Relaxed surfaces of Co2P3As (P21)

Miller indices refer to the conventional cell with roughly a = 5.6 Å, b = 5.6 Å, c = 5.7 Å, beta = 114.7°. A slab's termination, or an adsorbate's site, needn't be the most stable one. Unless it was free, the lattice is the bulk crystal's, which may come from another functional.

A (100) slab (6 As, 12 Co and 18 P atoms), relaxed in r2SCAN:
36
Lattice="5.6051 0 0 0 5.6665 0 0 0 27.7531" pbc="T T F"
As 4.878 3.045 7.032
P 3.515 0.231 7.24
Co 5.558 1.009 7.689
Co 2.813 3.894 7.664
P 2.061 1.799 7.841
P 0.762 4.647 7.824
P 4.88 1.697 9.596
P 3.574 4.486 9.561
Co 2.818 2.478 9.924
Co 5.582 5.235 9.855
As 2.088 0.318 10.523
P 0.701 3.151 10.528
P 3.492 2.558 12.125
As 4.891 5.385 12.112
Co 0.025 3.236 12.718
Co 2.765 0.45 12.759
P 0.758 1.224 13.077
P 2.086 4.035 13.062
P 3.56 1.108 14.676
P 4.889 3.963 14.691
Co 5.568 1.882 14.994
Co 2.827 4.763 15.035
As 2.089 2.614 15.641
P 0.689 5.441 15.628
As 4.891 2.014 17.23
P 3.504 4.847 17.225
Co 0.016 5.521 17.829
Co 2.779 2.764 17.898
P 2.078 0.635 18.157
P 0.772 3.513 18.192
P 4.864 0.533 19.912
P 3.564 3.351 19.929
Co 2.755 1.323 20.064
Co 0.011 4.104 20.089
P 0.712 2.101 20.513
As 2.076 4.954 20.722

A (001) slab (4 As, 8 Co and 12 P atoms), relaxed in r2SCAN with the first 12 atoms held:
24
Lattice="5.6051 0 0 0 5.6197 0 0 0 22.9295" pbc="T T F"
As 2.081 5.006 9.585
P 0.754 2.11 9.792
Co 5.566 4.122 9.988
Co 2.764 1.498 10.36
P 3.557 3.51 10.557
As 4.883 0.614 10.764
P 0.697 3.825 12.166
P 2.088 0.909 12.383
Co 2.826 3.005 12.539
Co 0.024 0.264 12.966
P 4.891 2.359 13.121
P 3.5 5.063 13.339
P 0.762 0.622 7.272
P 2.085 3.359 7.313
Co 2.784 5.39 7.503
Co 0.094 2.596 7.827
P 4.873 4.676 7.842
P 3.542 1.843 7.984
As 2.051 2.61 14.946
P 0.777 5.404 15.04
Co 5.502 1.778 15.077
Co 2.824 4.734 15.334
P 3.58 1.04 15.602
As 4.859 3.804 15.776
